Relaxed surfaces of CuHgInTe3 (C2221)

Miller indices refer to the conventional cell with roughly a = 6.2 Å, b = 18.7 Å, c = 6.2 Å. A slab's termination, or an adsorbate's site, needn't be the most stable one. Unless it was free, the lattice is the bulk crystal's, which may come from another functional.

A (010) slab (4 Cu, 4 Hg, 4 In and 12 Te atoms), relaxed in r2SCAN+rVV10:
24
Lattice="6.2332 0 0 0 6.2302 0 0 0 33.1293" pbc="T T F"
Hg 0 4.673 8.362
Te 1.904 0.225 8.585
Te 4.329 2.89 8.585
Cu 3.117 4.673 10.088
In 0 1.558 10.253
Te 1.748 3.189 11.744
Te 4.485 6.156 11.744
Cu 3.117 1.558 13.189
In 0 4.673 13.378
Te 1.665 0.178 14.816
Te 4.568 2.937 14.816
Hg 3.117 4.673 16.474
Hg 0 1.558 16.655
Te 1.452 3.293 18.313
Te 4.781 6.053 18.313
In 3.117 1.558 19.751
Cu 0 4.673 19.94
Te 1.369 0.074 21.385
Te 4.864 3.041 21.385
In 3.117 4.673 22.877
Cu 0 1.558 23.041
Te 1.212 3.34 24.545
Te 5.021 6.005 24.545
Hg 3.117 1.558 24.768

A (150) slab (8 Cu, 8 Hg, 8 In and 24 Te atoms), relaxed in r2SCAN+rVV10:
48
Lattice="6.2302 0 0 0 18.1984 0 0 0 28.8191" pbc="T T F"
Te 2.853 13.272 7.497
Hg 4.631 11.491 8.273
Te 2.982 17.204 8.444
Cu 4.142 15.011 8.821
Te 3.138 3.472 9.405
Te 0.242 9.995 9.414
In 4.294 0.971 9.753
In 1.535 12.468 9.885
Te 6.205 14.792 10.267
Cu 1.704 16.714 10.604
Te 3.126 7.944 10.664
Hg 4.376 5.504 10.854
Te 0.251 0.539 11.388
Cu 4.791 9.767 11.399
Hg 1.668 2.972 11.782
Te 3.235 11.779 12.034
In 4.739 14.092 12.572
Te 0.062 5.053 12.76
Te 3.037 16.312 12.799
In 1.744 7.349 12.995
Te 0.033 9.503 13.521
Hg 4.757 0.183 13.646
Cu 1.651 11.433 14.027
Te 3.319 2.562 14.106
Te 0.204 13.45 14.713
Cu 4.766 4.579 14.792
Hg 1.642 15.829 15.174
Te 3.148 6.509 15.298
In 4.86 8.662 15.824
Te 6.152 17.898 16.02
Te 3.177 10.959 16.059
In 1.623 1.92 16.247
Te 0.12 4.233 16.785
Hg 4.783 13.04 17.037
Cu 1.676 6.244 17.42
Te 3.366 15.473 17.431
Hg 1.261 10.508 17.965
Te 0.011 8.067 18.155
Cu 4.82 17.497 18.215
Te 3.09 1.22 18.552
In 4.65 3.544 18.934
In 1.179 15.041 19.066
Te 3.357 6.016 19.405
Te 0.023 12.54 19.415
Cu 1.026 1 19.998
Te 6.098 17.007 20.375
Hg 1.516 4.521 20.546
Te 5.968 2.74 21.322

A (130) slab (6 Cu, 6 Hg, 6 In and 18 Te atoms), relaxed in r2SCAN+rVV10:
36
Lattice="6.2302 0 0 0 13.2579 0 0 0 25.6087" pbc="T T F"
Te 0.096 7.519 6.715
Te 6.191 3.344 7.038
Te 6.014 12.087 7.03
Cu 1.139 5.469 7.699
Hg 1.26 9.79 7.704
In 1.145 1.002 7.927
Hg 4.979 7.698 9.1
Te 3.037 5.613 9.327
Cu 4.876 12.177 9.33
In 4.678 3.386 9.419
Te 3.36 10.078 9.485
Te 3.277 0.928 9.684
Te 0.082 12.246 11.488
Te 0.21 3.16 11.615
Cu 1.632 1.016 11.666
In 1.684 9.925 11.744
Hg 1.625 5.612 11.789
Te 6.101 7.785 11.752
Hg 4.74 3.25 13.819
Te 2.986 1.077 13.857
Cu 4.747 7.846 13.943
In 4.799 12.195 13.865
Te 3.325 5.702 13.994
Te 3.197 9.874 14.121
Te 0.162 7.934 15.924
Te 0.245 12.042 16.124
In 1.563 5.476 16.19
Te 6.152 3.249 16.281
Cu 1.761 9.943 16.279
Hg 1.864 1.164 16.508
In 4.26 7.86 17.682
Cu 4.254 3.393 17.909
Hg 4.375 12.33 17.905
Te 3.076 5.518 18.571
Te 2.899 10.033 18.578
Te 3.211 1.343 18.894

A (101) slab (10 Cu, 10 Hg, 10 In and 30 Te atoms), relaxed in r2SCAN+rVV10:
60
Lattice="8.8129 0 0 0 18.7995 0 0 0 23.4475" pbc="T T F"
Te 1.238 15.779 6.906
Te 5.351 15.8 6.926
Te 5.519 2.828 7.013
Te 0.86 9.321 6.953
Te 1.103 3.007 7.121
Te 5.553 9.366 7.116
Hg 3.458 4.364 7.842
Cu 3.273 16.93 7.802
In 7.717 16.939 7.769
Hg 7.557 4.368 7.863
In 3.115 10.494 7.865
Cu 7.677 10.521 7.851
Cu 5.501 1.678 9.299
Cu 1.151 8.257 9.261
Te 7.685 12.546 9.316
Hg 1.111 14.299 9.291
Hg 5.482 14.343 9.309
Te 3.472 0.068 9.382
In 1.133 1.617 9.529
Te 7.993 6.525 9.497
Te 3.144 6.561 9.469
In 5.591 7.954 9.539
Te 7.545 0.127 9.688
Te 3.297 12.556 9.687
Te 5.486 3.076 11.484
Te 1.212 9.511 11.54
Hg 7.712 4.784 11.724
Hg 3.305 4.86 11.724
Cu 3.305 10.998 11.724
In 7.712 11.139 11.724
Te 0.95 15.824 11.703
Te 5.66 15.824 11.744
In 3.305 17.338 11.724
Cu 7.712 17.371 11.724
Te 5.399 9.511 11.907
Te 1.125 3.076 11.964
Te 7.878 0.127 13.759
Te 3.313 12.556 13.761
In 5.478 1.617 13.919
In 1.02 7.954 13.908
Te 7.43 6.525 13.95
Te 3.467 6.561 13.978
Te 3.138 0.068 14.065
Cu 1.109 1.678 14.149
Te 7.739 12.546 14.131
Hg 1.128 14.343 14.139
Cu 5.46 8.257 14.187
Hg 5.5 14.299 14.157
Hg 3.153 4.364 15.606
Hg 7.867 4.368 15.585
In 3.495 10.494 15.582
Cu 7.746 10.521 15.596
Cu 3.337 16.93 15.646
In 7.707 16.939 15.678
Te 5.508 3.007 16.327
Te 1.057 9.366 16.331
Te 1.092 2.828 16.435
Te 5.751 9.321 16.494
Te 1.259 15.8 16.521
Te 5.373 15.779 16.542

A (010) slab (6 Cu, 6 Hg, 6 In and 18 Te atoms), relaxed in r2SCAN+rVV10 with the first 14 atoms held:
36
Lattice="6.2332 0 0 0 6.2302 0 0 0 42.529" pbc="T T F"
Hg 0 1.558 16.56
Hg 3.117 4.673 16.57
Te 1.452 3.217 18.256
Te 4.781 6.128 18.256
In 3.117 1.558 19.724
Cu 0 4.673 19.792
Te 1.403 0 21.264
Te 4.83 3.115 21.264
Cu 0 1.558 22.737
In 3.117 4.673 22.805
Te 4.781 0.102 24.273
Te 1.452 3.013 24.273
Hg 3.117 1.558 25.959
Hg 0 4.673 25.969
Hg 0 4.673 8.348
Te 1.907 0.221 8.582
Te 4.326 2.894 8.582
Cu 3.117 4.673 10.093
In 0 1.558 10.241
Te 1.746 3.181 11.739
Te 4.487 6.165 11.739
Cu 3.117 1.558 13.192
In 0 4.673 13.363
Te 1.691 0.138 14.808
Te 4.542 2.977 14.808
Te 4.542 3.253 27.721
Te 1.691 6.092 27.721
In 0 1.558 29.166
Cu 3.117 4.673 29.337
Te 4.487 0.066 30.79
Te 1.746 3.05 30.79
In 0 4.673 32.288
Cu 3.117 1.558 32.436
Te 4.326 3.336 33.947
Te 1.907 6.009 33.947
Hg 0 1.558 34.181
